Relaxed point defects in MgSiAl2N4 (Pmn21)

Each is one defect in a periodic cell, named by the atoms that it adds and removes. Nearby atoms may have rearranged, and its site needn't be the most stable one. Unless it was free, the lattice is the bulk crystal's, which may come from another functional.

Ge in place of one Al atom (Al15GeMg8N32Si8, charge -1), loosely relaxed in r2SCAN:
64
Lattice="6.3249 5.3306 -4.9824 6.3249 -5.3306 -4.9824 -6.3249 5.3306 -4.9824" pbc="T T T"
N 6.338 4.582 -12.853
Al 7.911 3.582 -12.462
Al 4.767 3.568 -12.435
N 6.35 1.111 -10.696
N 1.751 3.596 -10.689
N 4.538 3.524 -10.562
N 8.11 3.549 -10.579
N 1.755 8.878 -10.568
N 9.529 0.797 -10.352
N 3.102 6.086 -10.378
Al 4.727 1.75 -10.002
Al 7.941 1.775 -9.959
Si 3.135 4.371 -9.968
Mg 6.311 4.37 -9.961
Al 1.567 7.108 -9.96
Ge 1.625 1.746 -9.929
N 3.165 -1.045 -8.234
N 9.531 -1.05 -8.173
N 3.125 4.239 -8.209
N -1.324 1.776 -8.078
N 4.903 1.778 -8.1
N 7.72 1.778 -8.08
N -1.37 7.144 -8.088
N 1.415 7.128 -8.076
N 6.297 -0.747 -7.901
N 6.314 4.543 -7.889
N 0.01 4.583 -7.884
Al 7.893 -1.78 -7.577
Al 4.74 -1.764 -7.471
Mg 3.158 0.869 -7.466
Mg 9.508 0.887 -7.512
Si 6.31 0.955 -7.466
Al -1.547 3.545 -7.462
Al 4.728 3.555 -7.477
Al 7.892 3.553 -7.464
Mg 3.148 6.18 -7.485
Si 0.01 6.302 -7.455
Si -0.018 0.924 -7.269
Al 1.575 3.585 -7.345
N 1.439 1.785 -7.182
N 6.301 -4.259 -5.811
N 6.315 1.097 -5.721
N 4.589 -1.779 -5.587
N -1.749 3.492 -5.587
N 4.554 3.565 -5.59
N -3.022 6.001 -5.623
N -0.198 0.919 -5.54
N 1.735 3.701 -5.46
N 3.223 0.737 -5.308
Al 1.521 1.773 -5.209
Al 4.784 -3.547 -4.982
Si 3.188 -0.966 -4.952
Mg 6.34 -0.855 -5.04
Al 4.743 1.791 -4.973
Si -3.14 4.368 -5.015
Mg -0.045 4.505 -5.007
Mg 6.332 4.504 -5.023
Al -1.673 1.738 -4.922
Si 3.178 4.422 -4.923
N 3.172 -1.15 -3.217
N 1.369 1.788 -3.214
N -1.46 1.79 -3.069
Mg 3.15 0.863 -2.712
Si -0.007 0.959 -2.563

Ge in place of one Al atom (Al15GeMg8N32Si8, charge -3), loosely relaxed in r2SCAN:
64
Lattice="6.3249 5.3306 -4.9824 6.3249 -5.3306 -4.9824 -6.3249 5.3306 -4.9824" pbc="T T T"
N 6.318 4.569 -12.861
Al 4.732 3.584 -12.463
Al 7.908 3.588 -12.472
N 1.746 3.833 -10.848
N 6.387 1.251 -10.679
N 4.519 3.538 -10.591
N 8.124 3.575 -10.596
N 1.773 8.871 -10.571
N 9.537 0.825 -10.371
N 3.119 6.112 -10.346
Al 4.663 1.753 -10.004
Al 7.976 1.811 -9.952
Si 3.115 4.392 -10.014
Al 1.564 7.102 -9.967
Mg 6.308 4.298 -9.944
Mg 0.031 4.423 -9.908
Ge 1.378 2.172 -9.701
N 3.165 -1.068 -8.246
N 9.521 -1.03 -8.243
N 3.089 4.235 -8.24
N 4.904 1.803 -8.098
N 7.72 1.783 -8.073
N 1.395 7.138 -8.089
N -1.386 7.189 -8.121
N 6.263 -0.724 -8.006
N -1.389 1.749 -8.007
N 6.309 4.542 -7.868
N -0.092 4.662 -7.753
Al 7.873 -1.738 -7.658
Mg 3.121 0.891 -7.607
Al 4.75 -1.758 -7.486
Si 6.297 0.949 -7.481
Mg 9.474 0.866 -7.474
Al 1.456 3.523 -7.481
Al 4.699 3.567 -7.49
Al 7.889 3.555 -7.456
Mg 3.123 6.176 -7.492
Al -1.603 3.553 -7.402
Si -0.03 6.368 -7.415
Si -0.068 0.889 -7.228
N 1.403 1.708 -7.166
N 6.301 -4.259 -5.76
N -2.629 5.757 -5.756
N 6.309 1.082 -5.728
N 4.589 -1.755 -5.604
N -1.725 3.33 -5.552
N 4.554 3.58 -5.616
N -0.188 0.84 -5.5
N 1.714 3.7 -5.527
N 3.228 0.753 -5.34
Al 1.52 1.754 -5.221
Mg -0.117 4.579 -5.15
Si 3.197 -0.94 -4.973
Al 4.738 1.799 -5
Si -3.063 4.316 -5.037
Si 3.16 4.439 -4.983
Mg 6.363 4.526 -5.028
Al 4.831 -3.503 -4.931
Al -1.643 1.662 -4.869
N 3.146 -1.156 -3.246
N 1.376 1.789 -3.21
N -1.447 1.767 -3.024
Mg 3.166 0.86 -2.648
Si 0.014 0.962 -2.502

Ge in place of one Al atom (Al15GeMg8N32Si8, charge -2, atomic moments summing to 0.5 μB), loosely relaxed in r2SCAN:
64
Lattice="6.3249 5.3306 -4.9824 6.3249 -5.3306 -4.9824 -6.3249 5.3306 -4.9824" pbc="T T T"
N 6.324 4.572 -12.861
Al 4.746 3.574 -12.454
Al 7.906 3.582 -12.467
N 1.749 3.765 -10.803
N 6.372 1.173 -10.691
N 4.53 3.535 -10.579
N 8.109 3.565 -10.584
N 1.764 8.878 -10.571
N 9.523 0.811 -10.371
N 3.116 6.112 -10.365
Al 4.71 1.753 -10.001
Al 7.954 1.796 -9.957
Mg 6.307 4.346 -9.953
Si 3.128 4.396 -10.003
Mg 0.012 4.46 -9.964
Al 1.565 7.111 -9.968
Ge 1.37 2.073 -9.8
N 3.162 -1.071 -8.233
N 9.526 -1.038 -8.221
N 3.102 4.232 -8.236
N 4.908 1.798 -8.099
N 7.721 1.783 -8.078
N 1.401 7.131 -8.087
N -1.385 7.16 -8.102
N 6.274 -0.731 -7.967
N -1.365 1.756 -8.042
N 6.311 4.548 -7.883
N -0.041 4.619 -7.821
Al 7.88 -1.75 -7.639
Al 4.743 -1.763 -7.48
Mg 3.158 0.862 -7.535
Mg 9.486 0.874 -7.493
Si 6.303 0.955 -7.476
Al 4.715 3.564 -7.488
Al 7.891 3.558 -7.459
Mg 3.133 6.179 -7.499
Al -1.575 3.542 -7.441
Al 1.52 3.537 -7.424
Si -0.01 6.332 -7.439
Si -0.046 0.901 -7.252
N 1.432 1.723 -7.189
N 6.269 -4.259 -5.796
N 6.31 1.091 -5.726
N 4.58 -1.764 -5.596
N -1.739 3.425 -5.578
N 4.557 3.575 -5.609
N -2.853 5.906 -5.63
N -0.192 0.891 -5.524
N 1.73 3.69 -5.507
N 3.229 0.745 -5.334
Al 1.529 1.756 -5.219
Mg -0.07 4.535 -5.085
Al 4.787 -3.522 -4.959
Si 3.187 -0.947 -4.961
Al 4.738 1.796 -4.986
Si -3.104 4.356 -5.019
Si 3.17 4.43 -4.963
Mg 6.352 4.521 -5.032
Al -1.658 1.718 -4.905
N 3.159 -1.14 -3.227
N 1.372 1.789 -3.215
N -1.457 1.782 -3.057
Mg 3.149 0.869 -2.63
Si -0.002 0.965 -2.541

Ge in place of one Al atom (Al15GeMg8N32Si8, atomic moments summing to 0.7 μB), loosely relaxed in r2SCAN:
64
Lattice="6.3249 5.3306 -4.9824 6.3249 -5.3306 -4.9824 -6.3249 5.3306 -4.9824" pbc="T T T"
N 6.321 4.58 -12.861
Al 7.902 3.57 -12.456
Al 4.751 3.561 -12.44
N 6.372 1.094 -10.691
N 4.563 3.545 -10.554
N 8.087 3.559 -10.569
N 1.774 8.889 -10.564
N 3.406 0.684 -10.457
N 1.741 3.529 -10.546
N 9.458 0.758 -10.357
N 3.149 6.064 -10.378
Ge 1.578 1.651 -9.951
Mg 6.327 4.459 -10.003
Al 1.592 7.108 -9.958
Al 4.807 1.778 -9.95
Al 7.922 1.786 -9.946
Si 3.161 4.363 -9.925
N 3.166 -1.067 -8.201
N 9.481 -1.087 -8.177
N 3.154 4.25 -8.18
N -1.411 1.783 -8.066
N 4.929 1.791 -8.061
N 7.726 1.792 -8.063
N -1.386 7.13 -8.079
N 1.412 7.125 -8.079
N 1.395 1.815 -7.976
N 6.322 -0.755 -7.874
N -0.006 4.585 -7.875
N 6.317 4.568 -7.894
Al 4.747 -1.771 -7.467
Al 7.885 -1.78 -7.465
Mg 3.173 0.868 -7.494
Mg 9.476 0.858 -7.506
Al -1.575 3.561 -7.458
Al 4.749 3.564 -7.454
Al 7.897 3.57 -7.461
Mg 3.157 6.198 -7.497
Si 0.011 6.3 -7.45
Si -0.021 0.951 -7.426
Si 6.327 0.959 -7.441
Al 1.564 3.594 -7.427
N 6.156 -4.257 -5.75
N -0.007 1.064 -5.686
N 6.326 1.086 -5.697
N 4.554 -1.767 -5.582
N -1.742 3.496 -5.585
N 4.558 3.558 -5.572
N 1.747 3.556 -5.55
N 3.161 0.774 -5.375
Al 4.667 -3.539 -4.957
Si 3.156 -0.941 -4.958
Mg 6.31 -0.857 -5.009
Al -1.602 1.744 -4.983
Al 1.576 1.774 -4.965
Al 4.74 1.785 -4.97
Si -3.118 4.356 -4.97
Mg -0.017 4.482 -5.017
Mg 6.329 4.486 -5.018
Si 3.155 4.38 -4.941
N 3.162 -1.087 -3.217
N -1.431 1.79 -3.117
N 1.385 1.772 -3.072
Mg 3.183 0.863 -2.556
Si -0.045 0.95 -2.496

Ge in place of one Al atom (Al39GeMg20N80Si20, charge +1), relaxed in r2SCAN:
160
Lattice="-12.6498 0 0 -6.3249 -5.3306 9.9648 -6.3249 10.6613 4.9824" pbc="T T T"
N -14.045 1.784 1.879
N -11.238 1.784 1.881
N -7.733 1.782 1.883
N -4.925 1.782 1.885
N -12.651 -0.758 2.066
N -6.328 -0.758 2.079
Mg -3.168 0.863 2.448
Si -12.67 0.937 2.511
Mg -9.464 0.854 2.485
Si -6.324 0.953 2.508
Al -14.222 3.565 2.498
Al -11.077 3.588 2.513
Al -7.893 3.559 2.501
Al -4.753 3.559 2.492
N -12.639 1.089 4.243
N -6.324 1.088 4.253
N -12.653 6.418 4.255
N -6.328 6.413 4.253
N -14.407 -1.778 4.378
N -10.891 -1.781 4.378
N -8.086 -1.781 4.38
N -4.565 -1.779 4.381
N -10.892 3.545 4.379
N -8.086 3.548 4.379
N -14.406 3.551 4.376
N -4.563 3.551 4.374
N -17.222 8.881 4.376
N -14.416 8.895 4.378
N -10.891 8.881 4.38
N -8.089 8.875 4.375
N -15.807 0.761 4.567
N -9.487 0.761 4.577
N -15.813 6.092 4.566
N -9.492 6.089 4.568
Mg -12.647 -0.861 4.942
Mg -6.328 -0.855 4.929
Mg -12.653 4.475 4.947
Mg -6.324 4.469 4.939
Mg -12.646 9.798 4.939
Mg -6.338 9.764 4.937
Si -9.489 -0.955 5.004
Si -15.81 -0.95 4.997
Al -14.238 1.778 4.984
Al -11.056 1.774 4.999
Al -7.911 1.776 4.992
Al -4.733 1.777 4.984
Si -15.812 4.379 4.999
Si -9.486 4.379 5.002
Al -17.388 7.094 4.984
Al -14.243 7.105 4.984
Al -11.062 7.104 4.989
Al -7.919 7.096 4.986
Si -15.824 9.685 5.005
Si -9.488 9.706 4.999
N -15.812 -1.08 6.748
N -9.486 -1.084 6.748
N -15.813 4.247 6.745
N -9.49 4.245 6.746
N -15.818 9.591 6.745
N -9.488 9.582 6.746
N -7.725 -3.55 6.878
N -14.049 -3.544 6.867
N -11.248 -3.549 6.87
N -4.919 -3.548 6.868
N -17.572 1.784 6.867
N -14.049 1.782 6.865
N -11.247 1.781 6.873
N -7.727 1.781 6.872
N -17.572 7.116 6.867
N -14.056 7.117 6.869
N -11.249 7.113 6.874
N -7.729 7.114 6.87
N -12.649 -0.759 7.061
N -6.323 -0.758 7.059
N -18.977 4.573 7.059
N -12.651 4.572 7.064
Al -17.406 -1.766 7.436
Mg -15.811 0.87 7.418
Mg -9.487 0.862 7.431
Mg -15.813 6.188 7.429
Mg -9.488 6.188 7.429
Al -14.219 -1.769 7.469
Al -11.076 -1.773 7.476
Al -7.898 -1.768 7.474
Si -12.65 0.953 7.493
Si -6.323 0.958 7.49
Al -17.404 3.561 7.474
Al -14.225 3.559 7.475
Al -11.078 3.558 7.48
Al -7.898 3.559 7.477
Si -18.975 6.284 7.49
Si -12.653 6.284 7.491
Al -17.403 8.885 7.481
Al -14.222 8.888 7.478
Al -11.078 8.89 7.476
Al -7.904 8.885 7.477
N -6.314 -4.253 9.239
N -12.651 -4.249 9.238
N -18.976 1.085 9.237
N -12.653 1.081 9.237
N -18.973 6.416 9.236
N -12.651 6.415 9.24
N -17.221 -1.794 9.356
N -14.414 -1.783 9.358
N -10.887 -1.783 9.359
N -8.08 -1.783 9.359
N -17.217 3.547 9.359
N -14.415 3.543 9.359
N -10.892 3.548 9.363
N -8.086 3.549 9.361
N -15.821 -4.562 9.529
N -9.482 -4.571 9.547
N -15.823 0.749 9.543
N -9.489 0.757 9.551
N -15.812 6.089 9.554
N -9.487 6.091 9.557
Mg -12.643 -0.857 9.918
Mg -18.996 -0.838 9.923
Mg -18.976 4.472 9.915
Mg -12.655 4.464 9.908
Ge -17.382 -3.563 9.968
Al -11.059 -3.557 9.967
Al -14.214 -3.544 9.972
Al -7.938 -3.548 9.971
Si -9.488 -0.952 9.984
Si -15.792 -0.943 9.991
Al -20.568 1.775 9.967
Al -17.391 1.777 9.969
Al -14.241 1.77 9.966
Al -11.063 1.771 9.968
Si -15.815 4.375 9.981
Si -9.488 4.374 9.98
Al -20.56 7.105 9.963
Al -17.385 7.101 9.968
Al -14.242 7.102 9.965
Al -11.059 7.103 9.954
N -15.815 -1.089 11.726
N -9.484 -1.086 11.729
N -22.139 4.244 11.728
N -15.816 4.247 11.728
N -14.057 1.78 11.849
N -20.378 1.783 11.853
N -17.572 1.783 11.851
N -11.25 1.781 11.852
N -18.97 -0.759 12.037
N -12.653 -0.76 12.04
N -18.976 4.573 12.041
N -12.652 4.573 12.043
Mg -22.138 0.86 12.408
Mg -15.814 0.868 12.416
Mg -22.126 6.189 12.357
Mg -15.817 6.188 12.404
Si -12.645 6.279 12.439
Si -18.975 0.959 12.475
Si -12.653 0.953 12.472
Al -20.547 3.56 12.454
Al -17.404 3.56 12.46
Al -14.231 3.555 12.455
Al -11.077 3.554 12.451
Si -18.975 6.283 12.471

Ge in place of one Al atom (Al15GeMg8N32Si8, charge +1), loosely relaxed in HSE06:
64
Lattice="6.3249 5.3306 -4.9824 6.3249 -5.3306 -4.9824 -6.3249 5.3306 -4.9824" pbc="T T T"
N 6.324 4.576 -12.875
Al 4.75 3.557 -12.456
Al 7.896 3.555 -12.451
N 6.321 1.083 -10.694
N 1.756 3.533 -10.569
N 4.56 3.548 -10.57
N 8.086 3.546 -10.571
N 1.755 8.88 -10.569
N 3.144 0.767 -10.392
N 9.494 0.756 -10.381
N 3.157 6.077 -10.383
Ge 1.592 1.77 -9.961
Al 4.754 1.783 -9.957
Al 7.914 1.769 -9.963
Mg 6.33 4.469 -10.012
Al 1.586 7.1 -9.961
Si 3.181 4.382 -9.936
N 3.158 -1.077 -8.203
N 9.486 -1.085 -8.201
N 3.159 4.24 -8.202
N -1.395 1.784 -8.082
N 1.409 1.781 -8.09
N 4.921 1.78 -8.079
N 7.723 1.781 -8.08
N -1.398 7.115 -8.078
N 1.403 7.111 -8.078
N 6.326 -0.756 -7.885
N 0.002 4.576 -7.889
N 6.325 4.578 -7.886
Al 4.753 -1.77 -7.474
Al 7.892 -1.768 -7.504
Si -0.019 0.941 -7.453
Mg 3.184 0.852 -7.482
Mg 9.484 0.863 -7.524
Si 6.326 0.956 -7.456
Al -1.571 3.562 -7.471
Al 1.57 3.584 -7.458
Al 4.754 3.557 -7.471
Al 7.898 3.554 -7.474
Mg 3.163 6.194 -7.518
Si 0.001 6.289 -7.456
N 6.342 -4.246 -5.706
N 0.006 1.093 -5.719
N 6.324 1.087 -5.713
N 4.563 -1.783 -5.59
N 1.761 3.548 -5.585
N 4.558 3.549 -5.59
N -1.769 3.558 -5.586
N 3.164 0.754 -5.382
Al 4.715 -3.548 -4.974
Si 3.159 -0.962 -4.963
Mg 6.304 -0.843 -5.023
Al -1.592 1.773 -4.983
Al 1.594 1.772 -4.981
Al 4.738 1.775 -4.978
Si -3.174 4.355 -4.958
Si 3.164 4.378 -4.964
Mg 6.315 4.439 -5.023
Mg -0.003 4.472 -5.024
N 3.164 -1.093 -3.22
N -1.397 1.78 -3.093
N 1.406 1.781 -3.095
Mg 3.171 0.856 -2.578
Si 0.007 0.952 -2.501

Ge in place of one Al atom (Al15GeMg8N32Si8, charge -1), relaxed in HSE06:
64
Lattice="6.3249 5.3306 -4.9824 6.3249 -5.3306 -4.9824 -6.3249 5.3306 -4.9824" pbc="T T T"
N 6.34 4.584 -12.848
Al 7.911 3.581 -12.463
Al 4.768 3.569 -12.437
N 6.348 1.113 -10.698
N 1.753 3.582 -10.69
N 4.535 3.523 -10.563
N 8.112 3.549 -10.58
N 1.755 8.879 -10.567
N 9.532 0.796 -10.352
N 3.099 6.08 -10.376
Al 4.723 1.748 -10.004
Al 7.942 1.774 -9.961
Si 3.132 4.367 -9.971
Mg 6.31 4.37 -9.96
Al 1.566 7.107 -9.96
Ge 1.625 1.75 -9.906
N 9.532 -1.051 -8.178
N 3.166 -1.047 -8.236
N 3.127 4.234 -8.213
N -1.321 1.779 -8.077
N 4.907 1.777 -8.102
N 7.719 1.777 -8.081
N -1.37 7.144 -8.089
N 1.412 7.125 -8.075
N 6.298 -0.745 -7.9
N 6.315 4.549 -7.887
N 0.01 4.585 -7.882
Al 7.896 -1.778 -7.58
Al 4.741 -1.763 -7.473
Mg 3.158 0.87 -7.468
Mg 9.51 0.887 -7.511
Si 6.312 0.955 -7.468
Al -1.549 3.548 -7.462
Al 4.731 3.555 -7.48
Al 7.89 3.553 -7.465
Mg 3.148 6.178 -7.486
Si 0.007 6.302 -7.457
Si -0.018 0.926 -7.269
Al 1.576 3.585 -7.347
N 1.438 1.785 -7.172
N 6.317 -4.251 -5.811
N 6.315 1.097 -5.725
N 4.59 -1.781 -5.587
N -1.756 3.494 -5.586
N 4.554 3.566 -5.593
N -3.041 6.008 -5.619
N -0.202 0.921 -5.542
N 1.738 3.704 -5.461
N 3.223 0.733 -5.305
Al 1.521 1.773 -5.206
Al 4.788 -3.548 -4.983
Si 3.19 -0.969 -4.953
Mg 6.343 -0.856 -5.04
Al 4.743 1.79 -4.976
Si -3.144 4.371 -5.015
Mg -0.046 4.505 -5.007
Mg 6.332 4.507 -5.019
Al -1.677 1.738 -4.921
Si 3.181 4.422 -4.925
N 3.169 -1.152 -3.22
N 1.37 1.789 -3.212
N -1.458 1.789 -3.067
Mg 3.15 0.862 -2.71
Si -0.005 0.962 -2.563

Ge in place of one Al atom (Al15GeMg8N32Si8, charge -2, atomic moments summing to 0.5 μB), loosely relaxed in HSE06:
64
Lattice="6.3249 5.3306 -4.9824 6.3249 -5.3306 -4.9824 -6.3249 5.3306 -4.9824" pbc="T T T"
N 6.332 4.578 -12.861
Al 4.752 3.578 -12.455
Al 7.906 3.577 -12.465
N 1.739 3.754 -10.805
N 6.373 1.177 -10.689
N 4.524 3.534 -10.581
N 8.114 3.566 -10.582
N 1.766 8.876 -10.57
N 9.527 0.809 -10.367
N 3.114 6.103 -10.362
Al 4.708 1.751 -10.001
Al 7.957 1.794 -9.958
Mg 6.306 4.344 -9.954
Si 3.121 4.388 -10.006
Mg 0.005 4.472 -9.963
Al 1.564 7.108 -9.968
Ge 1.372 2.071 -9.789
N 3.159 -1.075 -8.236
N 9.53 -1.039 -8.224
N 3.101 4.226 -8.241
N 4.915 1.799 -8.098
N 7.721 1.782 -8.078
N 1.396 7.125 -8.085
N -1.385 7.163 -8.101
N 6.271 -0.731 -7.963
N -1.363 1.761 -8.044
N 6.313 4.549 -7.882
N -0.038 4.623 -7.821
Al 7.881 -1.745 -7.645
Al 4.739 -1.764 -7.483
Mg 3.164 0.86 -7.537
Mg 9.488 0.873 -7.491
Si 6.306 0.954 -7.475
Al 4.715 3.564 -7.489
Al 7.892 3.557 -7.459
Mg 3.131 6.175 -7.497
Al -1.575 3.547 -7.44
Al 1.521 3.539 -7.42
Si -0.015 6.333 -7.435
Si -0.044 0.906 -7.258
N 1.436 1.723 -7.188
N 6.281 -4.247 -5.803
N 6.306 1.099 -5.729
N 4.58 -1.765 -5.598
N -1.743 3.421 -5.577
N 4.556 3.581 -5.609
N -2.855 5.905 -5.621
N -0.19 0.89 -5.532
N 1.728 3.69 -5.506
N 3.227 0.746 -5.332
Al 1.529 1.757 -5.217
Mg -0.074 4.536 -5.083
Al 4.79 -3.523 -4.963
Si 3.19 -0.945 -4.963
Al 4.735 1.801 -4.986
Si -3.105 4.355 -5.02
Si 3.168 4.429 -4.965
Mg 6.355 4.526 -5.033
Al -1.658 1.713 -4.909
N 3.158 -1.143 -3.232
N 1.371 1.79 -3.207
N -1.458 1.78 -3.06
Mg 3.151 0.867 -2.622
Si -0.006 0.963 -2.547

Ge in place of one Al atom (Al15GeMg8N32Si8, charge -3), relaxed in HSE06:
64
Lattice="6.3249 5.3306 -4.9824 6.3249 -5.3306 -4.9824 -6.3249 5.3306 -4.9824" pbc="T T T"
N 6.322 4.574 -12.862
Al 4.735 3.589 -12.464
Al 7.907 3.586 -12.472
N 1.739 3.821 -10.845
N 6.391 1.255 -10.679
N 4.515 3.539 -10.592
N 8.124 3.576 -10.594
N 1.776 8.869 -10.572
N 9.542 0.824 -10.365
N 3.116 6.102 -10.342
Al 4.667 1.753 -10.005
Al 7.979 1.81 -9.951
Si 3.109 4.383 -10.012
Al 1.561 7.1 -9.967
Mg 6.307 4.301 -9.944
Mg 0.026 4.431 -9.907
Ge 1.394 2.156 -9.702
N 3.163 -1.073 -8.248
N 9.521 -1.031 -8.244
N 3.087 4.23 -8.241
N 4.91 1.804 -8.098
N 7.719 1.781 -8.072
N 1.391 7.134 -8.088
N -1.387 7.192 -8.121
N 6.261 -0.724 -8.002
N -1.388 1.751 -8.01
N 6.311 4.547 -7.868
N -0.09 4.666 -7.753
Al 7.872 -1.738 -7.659
Mg 3.122 0.89 -7.616
Al 4.747 -1.76 -7.487
Si 6.298 0.948 -7.481
Mg 9.476 0.865 -7.471
Al 1.455 3.523 -7.479
Al 4.701 3.567 -7.491
Al 7.889 3.554 -7.456
Mg 3.121 6.173 -7.487
Al -1.601 3.555 -7.404
Si -0.034 6.37 -7.413
Si -0.067 0.892 -7.234
N 1.404 1.709 -7.162
N 6.308 -4.248 -5.766
N 6.305 1.087 -5.732
N -2.629 5.757 -5.746
N 4.586 -1.754 -5.604
N -1.73 3.33 -5.553
N 4.553 3.587 -5.617
N -0.185 0.843 -5.507
N 1.713 3.701 -5.526
N 3.229 0.753 -5.337
Al 1.523 1.757 -5.22
Mg -0.119 4.58 -5.148
Si 3.196 -0.939 -4.975
Al 4.736 1.804 -5.002
Si -3.064 4.314 -5.036
Si 3.157 4.438 -4.982
Mg 6.367 4.532 -5.03
Al 4.835 -3.501 -4.934
Al -1.644 1.659 -4.873
N 3.146 -1.156 -3.249
N 1.375 1.787 -3.204
N -1.45 1.766 -3.027
Mg 3.167 0.861 -2.64
Si 0.01 0.965 -2.506

Ge in place of one Al atom (Al15GeMg8N32Si8, atomic moments summing to 0.7 μB), relaxed in HSE06:
64
Lattice="6.3249 5.3306 -4.9824 6.3249 -5.3306 -4.9824 -6.3249 5.3306 -4.9824" pbc="T T T"
N 6.325 4.588 -12.859
Al 7.902 3.568 -12.455
Al 4.755 3.564 -12.442
N 6.373 1.097 -10.691
N 4.562 3.544 -10.555
N 8.089 3.56 -10.568
N 1.776 8.89 -10.567
N 3.399 0.685 -10.455
N 1.744 3.513 -10.544
N 9.459 0.757 -10.355
N 3.143 6.058 -10.377
Al 4.804 1.775 -9.953
Mg 6.327 4.459 -9.999
Al 1.59 7.109 -9.958
Ge 1.574 1.648 -9.95
Al 7.922 1.785 -9.946
Si 3.161 4.358 -9.926
N 3.165 -1.067 -8.202
N 9.482 -1.091 -8.179
N 3.155 4.245 -8.184
N -1.408 1.784 -8.065
N 4.93 1.791 -8.062
N 7.723 1.789 -8.063
N -1.383 7.132 -8.08
N 1.409 7.122 -8.079
N 1.391 1.814 -7.988
N 6.323 -0.754 -7.872
N -0.002 4.588 -7.876
N 6.319 4.573 -7.888
Al 4.746 -1.771 -7.468
Al 7.886 -1.783 -7.467
Mg 3.174 0.869 -7.491
Mg 9.477 0.857 -7.506
Al -1.573 3.565 -7.457
Al 4.75 3.565 -7.454
Al 7.898 3.567 -7.464
Mg 3.158 6.197 -7.496
Si -0.021 0.955 -7.421
Si 6.326 0.958 -7.441
Al 1.565 3.592 -7.429
Si 0.008 6.301 -7.449
N 6.161 -4.246 -5.75
N -0.006 1.065 -5.684
N 6.326 1.087 -5.699
N 4.551 -1.766 -5.582
N -1.749 3.494 -5.584
N 1.748 3.558 -5.551
N 4.556 3.56 -5.572
N 3.161 0.773 -5.372
Al 4.666 -3.538 -4.958
Si 3.157 -0.94 -4.958
Mg 6.312 -0.859 -5.01
Al -1.605 1.741 -4.984
Al 1.577 1.776 -4.966
Al 4.741 1.787 -4.971
Si -3.121 4.358 -4.969
Mg -0.02 4.481 -5.017
Mg 6.329 4.489 -5.017
Si 3.153 4.38 -4.941
N 3.162 -1.089 -3.22
N -1.429 1.789 -3.119
N 1.385 1.769 -3.072
Mg 3.187 0.862 -2.553
Si -0.045 0.954 -2.494
